Relaxed crystal structures

Ge2Se3 (R-3m), relaxed in optB86b-vdW:
{"group": "R-3m", "cell": {"a": 3.745, "c": 27.465}, "sites": [["Ge", "6c", 0, 0, 0.3968], ["Se", "3a", 0, 0, 0], ["Se", "6c", 0, 0, 0.2176]]}

ZrSe2 (P-3m1), relaxed in optB86b-vdW:
{"group": "P-3m1", "cell": {"a": 3.762, "c": 6.154}, "sites": [["Zr", "1a", 0, 0, 0], ["Se", "2d", "1/3", "2/3", 0.2593]]}

Sb8S3 (R-3m), relaxed in optB86b-vdW:
{"group": "R-3m", "cell": {"a": 4.175, "c": 60.6}, "sites": [["Sb", "6c", 0, 0, 0.0861], ["Sb", "6c", 0, 0, 0.1799], ["Sb", "6c", 0, 0, 0.3602], ["Sb", "6c", 0, 0, 0.4459], ["S", "3a", 0, 0, 0], ["S", "6c", 0, 0, 0.2845]]}

SbS (P-3m1), relaxed in optB86b-vdW:
{"group": "P-3m1", "cell": {"a": 3.985, "c": 22.199}, "sites": [["Sb", "2c", 0, 0, 0.1222], ["Sb", "2d", "1/3", "2/3", 0.2814], ["Sb", "2d", "1/3", "2/3", 0.538], ["S", "2c", 0, 0, 0.346], ["S", "2d", "1/3", "2/3", 0.0594], ["S", "2d", "1/3", "2/3", 0.7972]]}

Bi4S3 (R-3m), relaxed in optB86b-vdW:
{"group": "R-3m", "cell": {"a": 4.18, "c": 39.171}, "sites": [["Bi", "6c", 0, 0, 0.1434], ["Bi", "6c", 0, 0, 0.2886], ["S", "3a", 0, 0, 0], ["S", "6c", 0, 0, 0.4139]]}

Bi4Se3 (R-3m), relaxed in optB86b-vdW:
{"group": "R-3m", "cell": {"a": 4.294, "c": 40.145}, "sites": [["Bi", "6c", 0, 0, 0.1449], ["Bi", "6c", 0, 0, 0.2874], ["Se", "3a", 0, 0, 0], ["Se", "6c", 0, 0, 0.4175]]}

Ge2Se3 (P21/c), relaxed in optB86b-vdW:
{"group": "P2_1/c", "cell": {"a": 9.232, "b": 8.179, "c": 6.872, "beta": 99.36}, "sites": [["Ge", "4e", 0.7533, 0.8377, 0.8009], ["Ge", "4e", 0.8313, 0.139, 0.3296], ["Se", "4e", 0.6139, 0.8509, 0.4696], ["Se", "4e", 0.6905, 0.1, -0.076], ["Se", "4e", 0.9791, 0.6805, 0.8041]]}
